Relaxed structures: F-43m GaSb(100) on Fm-3m LiI(100)

2 cells of GaSb(100) on 2 of LiI(100), with [001] along [001]; the film is strained by −2.3% and −2.3% in the plane and +2.4% along its normal. The learned potential PET-MAD placed the film on the substrate, for up to three pairs of terminations. DFT then relaxed up to 6 Å on each side of the interface, with the rest of the substrate held and the rest of the film rigid, and the same atoms of each slab alone.

The strained slab of F-43m GaSb(100) alone (16 Ga and 16 Sb atoms), relaxed in r2SCAN+rVV10:
32
Lattice="4.2215 4.2215 0 -4.2215 4.2215 0 0 0 35.84" pbc="T T F"
Ga 2.117 4.22 6.774
Sb -3.841 4.22 6.876
Sb -0.368 4.221 6.877
Ga 0.002 2.109 8.535
Ga 0.002 6.331 8.536
Sb 2.112 2.119 10.119
Sb 2.112 6.323 10.119
Ga -2.109 4.221 11.672
Ga 2.113 4.221 11.672
Sb -4.22 4.221 13.236
Sb 0.002 4.221 13.236
Ga 0.002 2.11 14.799
Ga 0.002 6.332 14.799
Sb -2.109 2.11 16.363
Sb -2.109 6.332 16.363
Ga -2.109 4.221 17.926
Ga 2.113 4.221 17.926
Sb -4.22 4.221 19.49
Sb 0.002 4.221 19.49
Ga 0.002 2.11 21.053
Ga 0.002 6.332 21.053
Sb -2.109 2.11 22.617
Sb -2.109 6.332 22.617
Ga -2.109 4.221 24.18
Ga 2.113 4.221 24.18
Sb -4.207 4.224 25.736
Sb -0.012 4.227 25.735
Ga 0.001 2.116 27.341
Ga 0.002 6.335 27.344
Sb 2.111 2.479 28.978
Sb 2.116 5.97 28.977
Ga -2.11 4.225 29.102

The interface (16 Ga, 14 I, 14 Li and 16 Sb atoms), relaxed in r2SCAN+rVV10:
60
Lattice="4.2215 4.2215 0 -4.2215 4.2215 0 0 0 60.48" pbc="T T F"
I -2.106 2.107 6.988
I -2.106 6.328 6.988
Li -4.216 4.223 7.254
Li 0.005 4.223 7.254
Li -2.097 2.118 9.916
Li -2.097 6.339 9.916
I -4.218 4.219 10.048
I 0.003 4.219 10.048
Li 0 0 12.966
I -2.111 2.111 12.966
I 2.111 2.111 12.966
Li 0 4.221 12.966
I 0 0 15.951
Li -2.111 2.111 15.951
Li 2.111 2.111 15.951
I 0 4.221 15.951
Li 0 0 18.937
I -2.111 2.111 18.937
I 2.111 2.111 18.937
Li 0 4.221 18.937
I 0 4.223 21.89
I 4.216 4.223 21.919
Li -2.109 2.114 21.988
Li -2.11 6.332 21.988
Li 0.006 4.231 24.695
Li -4.195 4.228 24.833
I -2.132 2.135 24.952
I 2.089 2.095 24.952
Sb 3.258 4.223 27.949
Ga -0.006 1.611 29.688
Ga -0.006 6.834 29.687
Sb -2.117 2.186 31.177
Sb -2.117 6.26 31.178
Ga 2.012 4.223 32.701
Ga -2.183 4.223 32.807
Sb -0.08 4.223 34.313
Sb 4.142 4.223 34.313
Ga -0.08 2.112 35.877
Ga -0.08 6.334 35.877
Sb 2.031 2.112 37.44
Sb 2.031 6.334 37.44
Ga -2.19 4.223 39.004
Ga 2.031 4.223 39.004
Sb -0.08 4.223 40.567
Sb 4.142 4.223 40.567
Ga -0.08 2.112 42.131
Ga -0.08 6.334 42.131
Sb 2.031 2.112 43.694
Sb 2.031 6.334 43.694
Ga -2.19 4.223 45.258
Ga 2.031 4.223 45.258
Sb -0.08 4.223 46.821
Sb 4.142 4.223 46.821
Ga -0.076 2.087 48.394
Ga -0.075 6.358 48.387
Sb 2.039 2.123 49.976
Sb 2.031 6.349 49.977
Ga 1.471 4.237 51.442
Ga -1.65 4.236 51.458
Sb -0.08 4.161 53.457

The strained slab of F-43m GaSb(100) alone (16 Ga and 16 Sb atoms), relaxed in r2SCAN+rVV10:
32
Lattice="4.2215 4.2215 0 -4.2215 4.2215 0 0 0 40.32" pbc="T T F"
Sb 3.268 4.232 7.515
Ga -0.072 1.602 9.284
Ga -0.072 6.86 9.281
Sb -2.185 2.197 10.767
Sb -2.182 6.26 10.767
Ga 1.949 4.228 12.29
Ga -2.244 4.228 12.4
Sb -0.143 4.226 13.904
Sb 4.079 4.226 13.904
Ga -0.143 2.115 15.468
Ga -0.143 6.337 15.468
Sb 1.968 2.115 17.032
Sb 1.968 6.337 17.032
Ga -2.254 4.226 18.595
Ga 1.968 4.226 18.595
Sb -0.143 4.226 20.159
Sb 4.079 4.226 20.159
Ga -0.143 2.115 21.722
Ga -0.143 6.337 21.722
Sb 1.968 2.115 23.286
Sb 1.968 6.337 23.286
Ga -2.254 4.226 24.849
Ga 1.968 4.226 24.849
Sb -0.143 4.226 26.413
Sb 4.079 4.226 26.413
Ga -0.139 2.091 27.985
Ga -0.139 6.361 27.979
Sb 1.976 2.127 29.567
Sb 1.968 6.352 29.568
Ga -1.714 4.239 31.05
Ga 1.408 4.24 31.034
Sb -0.143 4.164 33.048
